Relaxed surfaces of Ti3CuO (Cmcm)

Miller indices refer to the conventional cell with roughly a = 3.1 Å, b = 10.4 Å, c = 8.2 Å. A slab's termination, or an adsorbate's site, needn't be the most stable one. Unless it was free, the lattice is the bulk crystal's, which may come from another functional.

A (130) slab with H added as an adsorbate (8 Cu, 1 H, 8 O and 24 Ti atoms), relaxed in RPBE with the first 20 atoms held:
41
Lattice="7.0261 0 0 0 8.3042 0 0 0 22.7905" pbc="T T F"
Cu 1.926 6.228 6.259
O 4.985 0.046 6.521
O 4.985 4.106 6.521
Ti 4.557 6.228 6.524
Ti 6.999 4.485 6.553
Ti 6.999 7.971 6.553
Ti 2.985 0.439 7.011
Ti 2.985 3.713 7.011
Cu 0.95 2.076 7.057
Ti 5.312 2.076 7.138
Cu 6.978 6.228 8.349
Ti 4.976 4.533 8.728
Ti 2.608 6.228 8.679
Ti 4.976 7.923 8.728
O 2.911 0.021 9.042
O 2.911 4.131 9.042
Ti 0.848 0.42 9.169
Ti 0.848 3.732 9.169
Ti 3.321 2.076 9.365
Cu 5.905 2.076 9.614
Cu 4.858 6.228 10.67
Ti 0.415 6.228 10.925
Ti 2.883 4.58 11.13
Ti 2.883 7.877 11.13
O 0.825 4.173 11.259
O 0.825 8.283 11.259
Ti 5.793 0.372 11.568
Ti 1.149 2.076 11.606
Ti 5.793 3.78 11.568
Cu 3.806 2.076 11.877
Ti 5.401 6.228 13.16
Ti 0.748 4.582 13.292
Cu 2.772 6.228 13.255
Ti 0.748 7.874 13.292
Ti 3.776 0.402 13.761
Ti 6.151 2.076 13.791
Ti 3.776 3.75 13.761
O 5.786 4.225 13.762
O 5.786 8.231 13.762
Cu 1.733 2.076 14.033
H 4.41 2.076 14.725

A (130) slab with H added as an adsorbate (8 Cu, 1 H, 8 O and 24 Ti atoms), relaxed in RPBE with the first 20 atoms held:
41
Lattice="7.0261 0 0 0 8.3042 0 0 0 22.7905" pbc="T T F"
Cu 1.926 6.228 6.259
O 4.985 0.046 6.521
O 4.985 4.106 6.521
Ti 4.557 6.228 6.524
Ti 6.999 4.485 6.553
Ti 6.999 7.971 6.553
Ti 2.985 0.439 7.011
Ti 2.985 3.713 7.011
Cu 0.95 2.076 7.057
Ti 5.312 2.076 7.138
Cu 6.978 6.228 8.349
Ti 4.976 4.533 8.728
Ti 2.608 6.228 8.679
Ti 4.976 7.923 8.728
O 2.911 0.021 9.042
O 2.911 4.131 9.042
Ti 0.848 0.42 9.169
Ti 0.848 3.732 9.169
Ti 3.321 2.076 9.365
Cu 5.905 2.076 9.614
Cu 4.824 6.228 10.757
Ti 0.387 6.228 10.917
Ti 2.866 4.557 11.113
Ti 2.865 7.899 11.112
O 0.814 4.178 11.256
O 0.813 8.278 11.256
Ti 5.788 0.38 11.571
Ti 1.119 2.076 11.605
Ti 5.788 3.772 11.57
Cu 3.778 2.076 11.935
Cu 2.866 6.228 13.183
Ti 0.769 4.606 13.286
Ti 5.543 6.228 13.255
Ti 0.769 7.85 13.286
Ti 3.758 0.321 13.72
Ti 3.758 3.83 13.721
O 5.761 0.016 13.765
Ti 6.236 2.076 13.772
O 5.761 4.137 13.764
Cu 1.823 2.076 14.019
H 0.21 6.228 14.247

A (130) slab with H added as an adsorbate (8 Cu, 1 H, 8 O and 24 Ti atoms), relaxed in RPBE with the first 20 atoms held:
41
Lattice="7.0261 0 0 0 8.3042 0 0 0 22.7905" pbc="T T F"
Cu 1.926 6.228 6.259
O 4.985 0.046 6.521
O 4.985 4.106 6.521
Ti 4.557 6.228 6.524
Ti 6.999 4.485 6.553
Ti 6.999 7.971 6.553
Ti 2.985 0.439 7.011
Ti 2.985 3.713 7.011
Cu 0.95 2.076 7.057
Ti 5.312 2.076 7.138
Cu 6.978 6.228 8.349
Ti 4.976 4.533 8.728
Ti 2.608 6.228 8.679
Ti 4.976 7.923 8.728
O 2.911 0.021 9.042
O 2.911 4.131 9.042
Ti 0.848 0.42 9.169
Ti 0.848 3.732 9.169
Ti 3.321 2.076 9.365
Cu 5.905 2.076 9.614
Cu 4.847 6.228 10.686
Ti 0.411 6.228 10.929
Ti 2.874 4.577 11.12
Ti 2.874 7.88 11.12
O 0.826 4.172 11.258
O 0.826 8.284 11.258
Ti 5.8 0.37 11.561
Ti 5.8 3.782 11.561
Ti 1.155 2.076 11.656
Cu 3.83 2.076 11.852
Cu 2.79 6.228 13.233
Ti 5.411 6.228 13.175
Ti 0.731 4.598 13.294
Ti 0.731 7.858 13.294
Ti 3.758 0.425 13.739
Ti 3.758 3.727 13.739
Ti 6.201 2.076 13.765
O 5.76 4.198 13.765
O 5.76 8.258 13.765
Cu 1.745 2.076 14.174
H 3.395 2.076 14.827

A (130) slab with N added as an adsorbate (8 Cu, 1 N, 8 O and 24 Ti atoms), relaxed in RPBE with the first 20 atoms held:
41
Lattice="7.0261 0 0 0 8.3042 0 0 0 22.7905" pbc="T T F"
Cu 1.926 6.228 6.259
O 4.985 0.046 6.521
O 4.985 4.106 6.521
Ti 4.557 6.228 6.524
Ti 6.999 4.485 6.553
Ti 6.999 7.971 6.553
Ti 2.985 0.439 7.011
Ti 2.985 3.713 7.011
Cu 0.95 2.076 7.057
Ti 5.312 2.076 7.138
Cu 6.978 6.228 8.349
Ti 4.976 4.533 8.728
Ti 2.608 6.228 8.679
Ti 4.976 7.923 8.728
O 2.911 0.021 9.042
O 2.911 4.131 9.042
Ti 0.848 0.42 9.169
Ti 0.848 3.732 9.169
Ti 3.321 2.076 9.365
Cu 5.905 2.076 9.614
Cu 4.859 6.228 10.649
Ti 0.437 6.228 10.936
Ti 2.891 4.565 11.123
Ti 2.891 7.891 11.123
O 0.827 4.16 11.261
O 0.827 8.296 11.261
Ti 5.789 0.383 11.557
Ti 1.137 2.076 11.629
Ti 5.789 3.77 11.557
Cu 3.787 2.076 11.877
Ti 5.418 6.228 13.099
Cu 2.704 6.228 13.231
Ti 0.732 4.551 13.292
Ti 0.732 7.905 13.292
Ti 3.797 0.302 13.835
Ti 3.797 3.85 13.835
O 5.779 4.265 13.757
O 5.779 8.192 13.757
Ti 5.958 2.076 13.856
Cu 1.751 2.076 14.104
N 3.967 2.076 14.563

A (130) slab with N added as an adsorbate (8 Cu, 1 N, 8 O and 24 Ti atoms), relaxed in RPBE with the first 20 atoms held:
41
Lattice="7.0261 0 0 0 8.3042 0 0 0 22.7905" pbc="T T F"
Cu 1.926 6.228 6.259
O 4.985 0.046 6.521
O 4.985 4.106 6.521
Ti 4.557 6.228 6.524
Ti 6.999 4.485 6.553
Ti 6.999 7.971 6.553
Ti 2.985 0.439 7.011
Ti 2.985 3.713 7.011
Cu 0.95 2.076 7.057
Ti 5.312 2.076 7.138
Cu 6.978 6.228 8.349
Ti 4.976 4.533 8.728
Ti 2.608 6.228 8.679
Ti 4.976 7.923 8.728
O 2.911 0.021 9.042
O 2.911 4.131 9.042
Ti 0.848 0.42 9.169
Ti 0.848 3.732 9.169
Ti 3.321 2.076 9.365
Cu 5.905 2.076 9.614
Cu 4.825 6.228 10.813
Ti 0.412 6.228 10.897
Ti 2.865 4.538 11.093
Ti 2.865 7.919 11.093
O 0.827 4.171 11.28
O 0.827 8.285 11.28
Ti 5.809 0.365 11.552
Ti 5.809 3.787 11.552
Ti 1.131 2.076 11.671
Cu 3.817 2.076 11.875
Cu 2.991 6.228 13.094
Ti 0.835 4.676 13.382
Ti 5.574 6.228 13.38
Ti 0.835 7.781 13.382
O 5.726 0.092 13.718
Ti 3.756 0.399 13.714
Ti 3.756 3.753 13.714
O 5.726 4.06 13.718
Ti 6.232 2.076 13.774
Cu 1.791 2.076 14.106
N 0.263 6.228 14.334

A (130) slab with Cl added as an adsorbate (1 Cl, 8 Cu, 8 O and 24 Ti atoms), relaxed in RPBE with the first 20 atoms held:
41
Lattice="7.0261 0 0 0 8.3042 0 0 0 22.7905" pbc="T T F"
Cu 1.926 6.228 6.259
O 4.985 0.046 6.521
O 4.985 4.106 6.521
Ti 4.557 6.228 6.524
Ti 6.999 4.485 6.553
Ti 6.999 7.971 6.553
Ti 2.985 0.439 7.011
Ti 2.985 3.713 7.011
Cu 0.95 2.076 7.057
Ti 5.312 2.076 7.138
Cu 6.978 6.228 8.349
Ti 4.976 4.533 8.728
Ti 2.608 6.228 8.679
Ti 4.976 7.923 8.728
O 2.911 0.021 9.042
O 2.911 4.131 9.042
Ti 0.848 0.42 9.169
Ti 0.848 3.732 9.169
Ti 3.321 2.076 9.365
Cu 5.905 2.076 9.614
Cu 4.851 6.228 10.664
Ti 0.406 6.228 10.92
Ti 2.884 4.572 11.13
Ti 2.884 7.884 11.13
O 0.814 4.173 11.248
O 0.814 8.284 11.248
Ti 5.774 0.384 11.569
Ti 1.125 2.076 11.567
Ti 5.774 3.768 11.569
Cu 3.764 2.076 11.975
Ti 5.421 6.228 13.138
Ti 0.751 4.577 13.275
Cu 2.778 6.228 13.261
Ti 0.751 7.879 13.275
O 5.803 4.243 13.749
O 5.803 8.214 13.748
Ti 3.771 0.32 13.811
Ti 6.177 2.076 13.812
Ti 3.771 3.832 13.81
Cu 1.752 2.076 13.945
Cl 4.486 2.077 15.684

A (130) slab with Cl added as an adsorbate (1 Cl, 8 Cu, 8 O and 24 Ti atoms), relaxed in RPBE with the first 20 atoms held:
41
Lattice="7.0261 0 0 0 8.3042 0 0 0 22.7905" pbc="T T F"
Cu 1.926 6.228 6.259
O 4.985 0.046 6.521
O 4.985 4.106 6.521
Ti 4.557 6.228 6.524
Ti 6.999 4.485 6.553
Ti 6.999 7.971 6.553
Ti 2.985 0.439 7.011
Ti 2.985 3.713 7.011
Cu 0.95 2.076 7.057
Ti 5.312 2.076 7.138
Cu 6.978 6.228 8.349
Ti 4.976 4.533 8.728
Ti 2.608 6.228 8.679
Ti 4.976 7.923 8.728
O 2.911 0.021 9.042
O 2.911 4.131 9.042
Ti 0.848 0.42 9.169
Ti 0.848 3.732 9.169
Ti 3.321 2.076 9.365
Cu 5.905 2.076 9.614
Cu 4.819 6.228 10.808
Ti 0.399 6.228 10.949
Ti 2.867 4.536 11.101
Ti 2.867 7.92 11.101
O 0.821 4.174 11.262
O 0.821 8.283 11.262
Ti 5.8 0.373 11.557
Ti 1.127 2.076 11.608
Ti 5.8 3.779 11.557
Cu 3.798 2.076 11.914
Cu 2.927 6.228 13.083
Ti 0.795 4.589 13.312
Ti 5.571 6.228 13.344
Ti 0.795 7.867 13.312
O 5.766 0.049 13.733
Ti 3.774 0.345 13.712
Ti 3.774 3.807 13.712
O 5.766 4.104 13.732
Ti 6.244 2.076 13.758
Cu 1.844 2.076 14.02
Cl 0.257 6.228 15.232

A (130) slab (10 Cu, 10 O and 30 Ti atoms), relaxed in r2SCAN:
50
Lattice="6.9257 0 0 0 8.1711 0 0 0 24.973" pbc="T T F"
Cu 1.897 6.128 7.509
Ti 4.474 6.128 7.737
O 4.915 0.027 7.793
O 4.915 4.058 7.793
Ti 6.906 4.435 7.788
Ti 6.906 7.822 7.788
Ti 2.934 0.444 8.22
Ti 2.934 3.642 8.22
Cu 0.943 2.043 8.301
Ti 5.269 2.043 8.397
Cu 6.889 6.128 9.588
Ti 2.545 6.128 9.862
Ti 4.902 4.488 9.958
Ti 4.902 7.769 9.958
O 2.853 0.017 10.214
O 2.853 4.068 10.214
Ti 0.81 0.428 10.39
Ti 0.81 3.657 10.39
Ti 3.255 2.043 10.516
Cu 5.768 2.043 10.872
Cu 4.761 6.128 11.957
Ti 0.437 6.128 12.135
Ti 2.832 4.449 12.226
Ti 2.832 7.808 12.226
O 0.812 0 12.486
O 0.812 4.086 12.486
Ti 5.718 0.363 12.747
Ti 5.718 3.722 12.747
Ti 1.187 2.043 12.838
Cu 3.789 2.043 13.016
Cu 2.782 6.128 14.101
Ti 5.294 6.128 14.457
Ti 0.815 4.514 14.583
Ti 0.815 7.743 14.583
O 5.697 4.103 14.759
O 5.697 8.154 14.759
Ti 3.647 0.402 15.015
Ti 3.647 3.684 15.015
Ti 6.005 2.043 15.111
Cu 1.661 2.043 15.385
Ti 3.281 6.128 16.576
Cu 0.681 6.128 16.672
Ti 5.616 4.529 16.753
Ti 5.616 7.727 16.753
Ti 1.644 0.349 17.185
Ti 4.076 2.043 17.236
Ti 1.644 3.736 17.185
O 3.635 4.113 17.18
O 3.635 8.144 17.18
Cu 6.653 2.043 17.464

A (132) slab (12 Cu, 12 O and 36 Ti atoms), relaxed in r2SCAN:
60
Lattice="6.9257 0 0 -2.85 9.3697 0 0 0 26.1227" pbc="T T F"
Cu 3.117 1.592 7.474
Ti 0.637 1.649 7.782
Ti 3.919 8.037 7.786
O 0.062 3.644 7.963
Ti 4.976 3.119 8.175
O 2.031 8.269 8.175
Ti 2.068 4.089 8.275
Cu 4.071 5.614 8.449
Ti 0.029 8.528 8.527
Ti -0.399 5.449 8.834
Ti 5.252 0.539 9.281
Ti 2.058 6.869 9.628
Cu 0.841 0.262 9.741
Ti 2.826 1.931 9.995
O 0.032 7.117 10.035
O 4.868 2.438 10.104
Ti -0.034 2.92 10.058
Ti -2.034 7.263 10.388
Ti 4.482 4.404 10.739
Cu 1.884 4.468 10.708
Ti 0.426 8.731 11.343
Cu 3.019 8.675 11.474
Ti -0.039 5.811 11.654
O 2.864 1.323 12.026
Ti 0.829 0.896 12.138
Ti 4.894 1.814 12.057
O 4.872 6 12.066
Cu -0.024 3.411 12.548
Ti 2.855 6.259 12.48
Ti 2.527 3.249 12.788
Ti -1.715 7.637 13.335
Ti 4.883 4.626 13.643
Cu 0.836 7.475 13.574
Ti 2.833 0.62 13.985
O 0.798 0.193 14.097
O 2.866 4.885 14.057
Ti 2.844 9.072 14.065
Ti 0.851 5.074 14.469
Cu 4.719 2.211 14.649
Ti 0.386 2.154 14.78
Cu -1.072 6.417 15.415
Ti 3.255 6.482 15.384
Ti 2.846 3.622 15.734
O 2.87 8.447 16.019
O 0.78 3.769 16.087
Ti 0.846 7.966 16.065
Ti -2.014 8.955 16.127
Cu 2.821 1.254 16.381
Ti 5.68 4.017 16.494
Ti 5.335 0.977 16.841
Ti 1.211 5.436 17.288
Ti 0.783 2.357 17.595
Cu 3.666 5.271 17.673
Ti -1.256 6.797 17.847
O 5.706 2.617 17.948
Ti 2.761 7.767 17.947
O 0.75 7.242 18.159
Ti 3.819 2.849 18.337
Ti 0.175 9.237 18.341
Cu -2.305 9.294 18.649

A (023) slab (20 Cu, 20 O and 60 Ti atoms), relaxed in r2SCAN:
100
Lattice="6.1349 0 0 1.5337 17.5477 0 0 0 26.7519" pbc="T T F"
O 1.485 15.776 7.548
Cu 3.287 12.469 8.082
Cu 5.892 12.47 8.079
Ti 3.043 16.627 8.216
Ti 1.538 4.034 8.288
Ti 4.605 4.219 8.44
Ti 1.536 7.808 8.428
Ti 6.143 16.665 8.368
Ti 4.597 7.659 8.539
O 3.076 9.114 8.469
O 6.122 9.11 8.466
Ti 3.086 1.699 8.806
Ti 6.134 1.682 8.821
Ti 4.598 10.408 8.841
Ti 1.532 10.514 8.823
Ti 1.527 14.278 8.815
Ti 4.577 14.469 8.974
Cu 2.9 5.897 9.175
Cu 6.302 5.899 9.173
O 1.538 2.675 9.801
O 4.608 2.654 9.8
Cu 4.461 17.015 10.311
Cu 1.677 17.04 10.361
Ti 6.146 8.636 10.599
Ti 3.054 8.668 10.618
Ti 3.062 12.34 10.614
Ti 6.127 12.369 10.596
Ti 3.086 3.65 10.794
Ti 6.126 3.653 10.791
O 1.517 13.753 10.879
O 4.605 13.775 10.94
Ti 4.598 6.211 11.187
Ti 3.036 15.108 11.235
Ti 6.154 15.185 11.204
Ti 4.597 1.211 11.312
Ti 1.539 6.241 11.282
Ti 1.546 1.326 11.373
Cu 1.489 10.517 11.539
Cu 4.639 10.511 11.546
O 3.082 7.255 12.192
O 6.123 7.253 12.189
Cu 1.526 4.049 12.822
Cu 4.618 4.06 12.832
Ti 1.522 13.219 12.94
Ti 4.603 13.216 12.945
Ti 4.603 8.273 13.14
Ti 1.522 16.942 13.087
Ti 4.611 16.952 13.089
Ti 1.536 8.281 13.169
O 1.534 0.776 13.376
O 4.601 0.776 13.376
Ti 3.065 10.819 13.583
Ti 6.133 10.826 13.612
Ti 6.125 2.147 13.663
Ti 3.08 2.158 13.665
Ti 3.079 5.881 13.812
Ti 6.133 5.884 13.807
Cu 6.118 15.04 13.92
Cu 3.075 15.051 13.93
O 1.519 11.845 14.56
O 4.613 11.847 14.563
Cu 3.112 8.583 15.212
Cu 6.097 8.589 15.206
Ti 1.522 0.226 15.379
Ti 4.606 0.341 15.44
Ti 4.582 3.915 15.548
Ti 1.565 3.992 15.517
Ti 3.062 12.859 15.47
Ti 6.138 12.889 15.564
O 6.131 5.325 15.812
O 3.084 5.347 15.873
Ti 1.516 15.45 15.958
Ti 4.61 15.446 15.961
Ti 1.539 6.76 16.138
Ti 1.547 10.432 16.134
Ti 4.609 6.731 16.156
Ti 4.59 10.464 16.153
Cu 2.924 2.06 16.391
Cu 6.275 2.085 16.441
O 3.063 16.425 16.951
O 6.128 16.445 16.952
Cu 1.701 13.203 17.577
Cu 4.434 13.201 17.579
Ti 6.159 4.631 17.778
Ti 3.074 4.822 17.937
Ti 3.069 8.586 17.929
Ti 6.138 8.692 17.911
Ti 4.602 17.418 17.931
Ti 7.65 17.401 17.945
Ti 6.139 11.441 18.213
O 1.525 9.986 18.283
O 4.614 9.99 18.286
Ti 3.065 11.292 18.324
Ti 6.131 14.881 18.312
Ti 4.593 2.435 18.384
Ti 1.558 2.473 18.536
Ti 3.063 15.066 18.464
Cu 1.314 6.631 18.67
Cu 4.844 6.63 18.673
O 3.116 3.324 19.204

A (001) slab (4 Cu, 4 O and 12 Ti atoms), relaxed in r2SCAN with the first 7 atoms held:
20
Lattice="3.0674 0 0 1.5337 5.1764 0 0 0 29.402" pbc="T T F"
Ti 3.067 3.833 13.076
O 0 0 13.478
Ti 1.534 1.343 13.881
Cu 3.067 2.621 15.521
Ti 1.534 4.681 15.521
Ti 1.534 1.343 17.161
O 0 0 17.564
Cu 3.067 2.58 7.304
Ti 1.534 4.77 7.424
Ti 1.534 1.359 8.969
O 3.067 0.01 9.447
Ti 3.067 3.818 9.775
Ti 3.067 0.49 11.441
Cu 1.534 2.553 11.429
Ti 3.067 3.826 17.942
Ti 3.067 0.495 19.615
Cu 1.534 2.622 19.608
Ti 3.067 3.858 21.289
O 3.067 0.023 21.756
Ti 1.534 1.392 21.879

A (112) slab (20 Cu, 20 O and 60 Ti atoms), relaxed in r2SCAN:
100
Lattice="10.2178 0 0 -1.8417 10.6394 0 0 0 26.6346" pbc="T T F"
O 3.327 0.905 7.521
O 8.35 0.554 7.602
Ti 1.994 2.161 8.079
Cu -0.243 3.536 8.057
Ti 1.068 7.445 8.087
Cu -1.146 8.623 8.073
Ti 4.881 1.406 8.498
Ti 7.794 2.154 8.521
Ti 6.818 7.452 8.51
Ti 9.969 0.349 8.609
Ti 3.957 6.675 8.588
Ti 5.307 10.071 8.678
Ti 6.181 4.728 8.753
Ti 8.98 5.762 8.776
Cu 3.045 8.973 9.024
Ti 0.882 10.266 8.959
Cu 3.915 3.709 9.089
Ti 1.749 4.953 9.163
O 1.425 1.118 9.698
O 6.558 1.096 9.764
O 5.613 6.417 9.792
O 0.508 6.478 9.757
Ti 0.177 2.655 10.335
Cu 8.191 3.945 10.316
Cu 7.285 9.256 10.257
Ti -0.732 8.007 10.406
Ti 3.085 1.907 10.791
Ti 5.941 2.785 10.827
Ti 2.186 7.247 10.774
Ti 5.021 8.112 10.858
Ti 5.29 0.026 10.989
Ti 7.261 6.242 11.039
Ti 8.171 0.866 11.077
Ti 4.372 5.358 11.053
Ti 0.834 0.171 11.41
Ti -0.094 5.504 11.472
Cu 1.202 9.535 11.517
Cu 2.122 4.189 11.572
O 4.713 1.683 12.115
O 9.803 1.69 12.111
O 3.781 7.021 12.145
O 8.872 7.036 12.144
Cu 6.323 4.533 12.74
Ti 8.556 3.228 12.764
Ti 7.613 8.578 12.772
Cu 5.36 9.843 12.79
Ti 1.211 2.447 13.184
Ti 4.1 3.325 13.229
Ti 0.299 7.789 13.197
Ti 3.151 8.663 13.235
Ti 3.472 0.615 13.4
Ti 6.324 1.49 13.437
Ti 2.523 5.954 13.406
Ti 5.412 6.831 13.451
Cu -0.579 10.075 13.845
Ti 9.228 0.7 13.863
Cu 0.3 4.746 13.894
Ti 8.284 6.05 13.871
O 7.969 2.242 14.491
O 2.842 2.258 14.489
O 1.91 7.596 14.519
O 7.038 7.589 14.524
Cu 4.501 5.089 15.063
Cu 3.579 10.383 15.118
Ti 6.717 3.775 15.163
Ti 5.789 9.108 15.225
Ti 9.58 3.036 15.595
Ti 2.251 3.92 15.581
Ti 8.67 8.412 15.558
Ti 1.333 9.253 15.646
Ti 1.601 1.167 15.776
Ti 0.682 6.493 15.807
Ti 3.538 7.372 15.844
Ti 4.437 2.031 15.861
Ti 7.355 1.272 16.229
Cu 8.65 5.334 16.319
Ti 6.446 6.623 16.3
Cu 9.555 0.022 16.377
O 1.01 2.861 16.843
O 6.115 2.8 16.878
O 0.065 8.183 16.871
O 5.198 8.16 16.936
Ti 4.874 4.325 17.472
Cu 2.708 5.569 17.545
Cu 3.578 0.306 17.611
Ti 3.899 9.652 17.675
Ti 7.86 3.516 17.858
Ti 0.442 4.55 17.882
Ti 2.666 2.603 18.047
Ti 6.872 8.929 18.026
Ti -0.526 9.847 17.957
Ti -0.196 1.826 18.125
Ti -1.171 7.124 18.114
Ti 1.742 7.872 18.136
Ti 5.554 1.834 18.547
Cu 7.769 0.656 18.561
Cu 6.866 5.743 18.578
Ti 4.629 7.118 18.555
O 8.49 8.725 19.032
O 3.296 8.373 19.114

A (113) slab (12 Cu, 12 O and 36 Ti atoms), relaxed in r2SCAN with the first 22 atoms held:
60
Lattice="5.3988 0 0 2.6142 12.0256 0 0 0 26.2862" pbc="T T F"
Ti 7.616 11.153 10.943
O 6.27 7.71 11.347
Ti 4.924 4.267 11.751
Ti 0.852 1.691 11.901
O 4.527 0.618 12.346
Ti 1.724 6.077 12.31
Cu 3.757 9.644 12.34
Cu 2.513 3.618 12.352
Ti 4.547 7.185 12.382
Ti 5.418 11.571 12.79
Ti 6.745 8.995 12.941
O 5.399 5.552 13.345
Ti 4.053 2.109 13.749
Ti 2.595 11.558 13.9
Ti 0.852 3.92 14.308
Cu 2.886 7.486 14.338
O 6.27 10.486 14.344
Cu 1.642 1.46 14.351
Ti 3.675 5.027 14.38
Ti 4.547 9.413 14.789
Ti 5.873 6.837 14.939
O 4.527 3.394 15.343
O 7.988 11.913 7.566
Ti 6.507 8.563 7.949
Ti 2.331 6.005 8.01
Cu 4.021 7.863 8.235
Ti 3.501 10.363 8.322
Ti 6.338 11.439 8.426
Cu 2.875 1.93 8.487
O 6.187 4.956 8.487
Ti 0.427 1.192 8.925
Ti 4.535 3.922 8.873
O 7.172 9.856 9.407
Ti 5.695 6.527 9.698
Ti 1.725 3.854 9.876
O 5.412 2.777 10.321
Cu 3.348 5.781 10.338
Ti 2.609 8.217 10.323
Cu 4.629 11.834 10.315
Ti 5.399 9.37 10.391
Ti 3.693 1.698 10.772
Ti 5.76 11.951 15.765
Ti 7.106 9.394 15.92
Ti 5.393 1.739 16.322
Cu 3.332 11.307 16.347
Ti 2.785 2.889 16.365
Cu 2.044 5.32 16.36
O 5.385 8.326 16.376
Ti 3.662 7.258 16.814
Ti 5.083 4.582 17.003
O 3.611 1.236 17.282
Ti 4.958 9.954 17.673
Ti 6.274 7.198 17.83
Ti 1.848 0.777 18.248
O 4.602 6.165 18.207
Cu 2.479 9.208 18.29
Ti 7.074 11.664 18.25
Cu 1.35 3.252 18.447
Ti 3.044 5.133 18.687
Ti 4.245 2.515 18.757

A (131) slab (10 Cu, 10 O and 30 Ti atoms), relaxed in r2SCAN with the first 20 atoms held:
50
Lattice="6.9257 0 0 2.0379 8.4866 0 0 0 25.2218" pbc="T T F"
Ti 8.108 7.887 10.779
Ti 0.797 1.912 10.879
O 5.7 1.456 11.014
Cu 2.771 3.572 11.035
Cu 3.741 7.827 10.993
Ti 3.677 1 11.15
Ti 5.33 3.512 11.25
Ti 7.723 5.071 11.765
O 5.7 5.39 12.118
Ti 3.677 5.709 12.471
Ti 6.07 7.268 12.986
Ti 5.685 1.293 13.086
O 3.662 0.837 13.222
Cu 0.733 2.953 13.243
Cu 8.629 7.208 13.201
Ti 1.639 0.381 13.357
Ti 3.292 2.893 13.457
Ti 5.685 4.451 13.972
O 3.662 4.771 14.325
Ti 1.639 5.09 14.679
Ti 4.73 6.214 7.661
O 2.884 6.838 7.74
Ti 7.83 6.944 8.149
Ti 1.146 0.064 8.728
O 0.81 2.12 8.682
Cu 5.779 8.441 8.686
Ti 2.816 2.498 8.795
Cu 4.753 4.064 8.854
Ti 5.724 1.559 8.979
Ti 7.273 4.111 9.087
Ti 2.833 5.688 9.555
O 7.721 5.993 9.932
Ti 5.687 6.329 10.203
Ti 4.018 6.637 15.219
Cu 5.639 2.373 15.307
O 1.639 0.238 15.387
Ti 3.685 0.699 15.381
Cu 6.609 6.564 15.368
Ti 8.578 8.236 15.54
Ti 1.242 2.313 15.794
Ti 3.655 3.781 16.159
O 1.637 4.191 16.579
Ti 6.549 4.443 16.823
Ti 2.051 6.053 17.276
Ti 1.553 0.017 17.404
Ti 5.922 1.495 17.545
Cu 4.591 5.929 17.53
Ti 6.547 7.57 17.598
Cu 3.403 1.664 17.728
O 8.556 8.003 17.771

A (011) slab (8 Cu, 8 O and 24 Ti atoms), relaxed in r2SCAN:
40
Lattice="3.0674 0 0 0 13.1889 0 0 0 26.9147" pbc="T T F"
Ti 1.534 9.927 7.624
Ti 0 12.363 7.551
Ti 0 2.765 8.287
O 1.534 4.115 8.538
Cu 1.534 0.818 8.63
Cu 1.534 7.482 8.602
O 0 10.675 8.725
Ti 0 5.387 9.165
Ti 1.534 11.484 9.855
Ti 0 8.999 9.958
Ti 1.534 3.234 10.541
Ti 0 0.722 10.714
Ti 1.534 6.788 11.289
O 1.534 1.556 11.839
Cu 0 4.828 11.853
O 0 8.103 11.854
Cu 0 11.446 11.914
Ti 1.534 9.408 12.374
Ti 0 2.363 12.981
Ti 1.534 13.09 13.164
Ti 0 7.227 13.751
Ti 1.534 4.764 13.934
Ti 0 10.908 14.541
Cu 1.534 8.871 15
Cu 1.534 2.299 15.062
O 0 5.571 15.076
O 1.534 12.213 15.06
Ti 0 0.339 15.625
Ti 1.534 6.405 16.201
Ti 0 3.893 16.374
Ti 1.534 11.317 16.957
Ti 0 8.833 17.059
Ti 1.534 1.74 17.749
O 1.534 9.641 18.19
Cu 0 6.31 18.285
Cu 0 12.835 18.313
O 0 3.013 18.377
Ti 1.534 4.362 18.627
Ti 0 10.389 19.291
Ti 1.534 7.954 19.364

A (010) slab (12 Cu, 12 O and 36 Ti atoms), relaxed in r2SCAN:
60
Lattice="6.1349 0 0 0 8.1711 0 0 0 30.2291" pbc="T T F"
O 0.027 4.222 7.53
O 0.027 8.035 7.53
Ti 0.024 6.128 7.814
Ti 3.087 6.128 8.485
Ti 4.627 0.334 8.617
Ti 4.627 3.751 8.617
Ti 1.497 0.389 8.691
Ti 1.497 3.697 8.691
Cu 3.167 2.043 9.861
Cu 6.018 2.043 9.936
Cu 1.25 6.128 10.04
Cu 4.89 6.128 10.047
Ti 3.056 4.54 11.097
Ti 3.056 7.717 11.097
Ti 0.009 4.348 11.211
Ti 0.009 7.909 11.211
Ti 1.585 2.043 11.968
Ti 4.546 2.043 12.063
O 1.544 0.002 12.532
O 4.589 0.001 12.527
O 1.544 4.084 12.532
O 4.589 4.085 12.527
Ti 4.613 6.128 12.979
Ti 1.52 6.128 13.055
Ti 3.059 0.381 13.848
Ti 3.059 3.705 13.848
Ti 0.009 0.422 13.901
Ti 0.009 3.664 13.901
Cu 4.511 2.043 15.145
Cu 3.158 6.128 15.084
Cu 6.042 6.128 15.077
Cu 1.626 2.043 15.153
Ti 1.525 4.508 16.329
Ti 1.525 7.749 16.329
Ti 4.609 4.466 16.381
Ti 4.609 7.791 16.381
Ti 0.013 2.043 17.174
Ti 3.055 2.043 17.25
O 3.08 -0.001 17.702
O 3.08 4.086 17.702
O 6.124 4.087 17.697
O 6.124 8.169 17.697
Ti 3.122 6.128 18.166
Ti 6.083 6.128 18.261
Ti 1.525 0.262 19.018
Ti 1.525 3.823 19.018
Ti 4.613 0.454 19.132
Ti 4.613 3.632 19.132
Cu 0.284 2.043 20.189
Cu 2.778 2.043 20.182
Cu 1.65 6.128 20.294
Cu 4.501 6.128 20.368
Ti 0.037 4.474 21.538
Ti 0.037 7.783 21.538
Ti 3.042 4.42 21.612
Ti 3.042 7.837 21.612
Ti 4.582 2.043 21.745
Ti 1.51 2.043 22.415
O 1.507 0.136 22.699
O 1.507 3.949 22.699
